Relaxed structures: P2/c YTaO4(001) on Pmc21 AlGaN2(100) [wurtzite (11-20)]

1 cell of YTaO4(001) on 1 of AlGaN2(100), with [100] along [001]; the film is strained by +0.1% and −0.4% in the plane and +0.3% along its normal. The learned potential PET-MAD placed the film on the substrate, for up to three pairs of terminations. DFT then relaxed up to 6 Å on each side of the interface, with the rest of the substrate held and the rest of the film rigid, and the same atoms of each slab alone.

The strained slab of P2/c YTaO4(001) alone (28 O, 7 Ta and 7 Y atoms), relaxed in r2SCAN+rVV10:
42
Lattice="5.0877 0 0 0 5.4351 0 0 0 32" pbc="T T F"
O 3.456 0.125 7.03
O 1.463 2.511 7.207
Ta 2.57 1.331 8.089
Y 0 4.135 8.1
O 3.884 2.48 8.829
O 1.244 0.371 9.178
O 3.701 5.3 9.627
O 1.215 3.24 9.882
Y 4.901 1.552 10.712
Ta 2.37 4.467 10.731
O 3.51 3.24 11.541
O 1.026 5.237 11.945
O 3.401 0.432 12.145
O 0.89 2.39 12.557
Ta 2.074 1.204 13.363
Y 4.619 4.125 13.362
O 3.26 2.391 14.168
O 0.75 0.485 14.644
O 3.1 5.215 14.719
O 0.588 3.311 15.195
Y 4.319 1.575 16
Ta 1.777 4.495 15.999
O 2.961 3.308 16.805
O 0.452 5.215 17.282
O 2.801 0.484 17.356
O 0.291 2.39 17.831
Ta 1.475 1.204 18.638
Y 4.02 4.125 18.636
O 2.661 2.391 19.442
O 0.15 0.43 19.847
O 2.522 5.239 20.059
O 0.045 3.232 20.455
Y 3.744 1.552 21.289
Ta 1.184 4.454 21.271
O 2.352 3.245 22.118
O 4.937 5.283 22.364
O 2.307 0.377 22.844
O 4.768 2.472 23.173
Ta 0.997 1.343 23.935
Y 3.564 4.141 23.892
O 2.091 2.536 24.814
O 0.087 0.133 24.977

The interface (12 Al, 12 Ga, 24 N, 28 O, 7 Ta and 7 Y atoms), relaxed in r2SCAN+rVV10:
90
Lattice="5.0877 0 0 0 5.4351 0 0 0 50.4" pbc="T T F"
N 3.234 1.844 7.025
N 0.689 3.591 7.026
Al 4.994 1.993 7.237
Al 2.449 3.441 7.241
Ga 2.554 0.9 8.542
Ga 0.01 4.534 8.543
N 0.597 0.937 8.594
N 3.14 4.497 8.595
Al 0.003 1.819 10.184
N 3.195 1.841 10.16
N 0.65 3.593 10.16
Al 2.546 3.615 10.185
N 0.588 0.94 11.737
Ga 2.547 0.913 11.734
Ga 0.003 4.521 11.734
N 3.132 4.494 11.738
Al 0 1.816 13.303
N 3.199 1.854 13.303
N 0.655 3.581 13.303
Al 2.544 3.619 13.303
N 0.58 0.944 14.873
Ga 2.542 0.915 14.873
N 3.124 4.491 14.873
Ga 5.086 4.52 14.873
Al 0 1.816 16.444
N 3.199 1.854 16.444
N 0.655 3.581 16.444
Al 2.544 3.619 16.444
N 0.58 0.944 18.015
Ga 2.542 0.915 18.015
N 3.124 4.491 18.015
Ga 5.086 4.52 18.015
Al 5.086 1.818 19.583
N 3.196 1.851 19.576
N 0.652 3.586 19.583
Al 2.544 3.618 19.593
N 0.576 0.945 21.149
Ga 2.532 0.908 21.133
Ga 5.083 4.527 21.143
N 3.123 4.484 21.177
N 3.19 1.834 22.694
Al 5.075 1.822 22.738
N 0.657 3.581 22.711
Al 2.546 3.595 22.765
Ga 2.466 0.84 24.179
Ga 5.061 4.577 24.187
N 0.565 0.966 24.274
N 3.138 4.455 24.374
O 3.092 1.912 25.6
O 0.826 4.135 25.8
Ta 2.545 3.564 26.38
Y 5.047 1.092 26.617
O 3.643 4.842 27.2
O 1.293 2.73 27.751
O 3.686 2.302 27.985
O 1.131 0.192 28.303
Ta 2.291 1.463 29.125
Y 4.828 3.949 29.108
O 3.477 0.222 29.89
O 0.959 2.15 30.388
O 3.318 2.826 30.52
O 0.804 4.755 30.958
Y 4.533 1.054 31.763
Ta 1.988 3.568 31.764
O 3.174 4.755 32.569
O 0.664 2.849 33.044
O 3.014 2.145 33.12
O 0.502 0.24 33.595
Ta 1.692 1.424 34.4
Y 4.234 3.939 34.401
O 2.875 0.237 35.206
O 0.367 2.144 35.682
O 2.715 2.848 35.756
O 0.205 4.755 36.232
Y 3.934 1.054 37.037
Ta 1.389 3.568 37.038
O 2.575 4.755 37.843
O 0.064 2.794 38.248
O 2.436 2.168 38.46
O 5.047 0.161 38.855
Ta 1.098 1.383 39.672
Y 3.658 3.916 39.689
O 2.267 0.174 40.518
O 4.851 2.212 40.764
O 2.221 2.741 41.245
O 4.682 4.836 41.574
Y 3.478 1.071 42.292
Ta 0.911 3.707 42.335
O 2.005 4.901 43.215
O 0.001 2.497 43.378
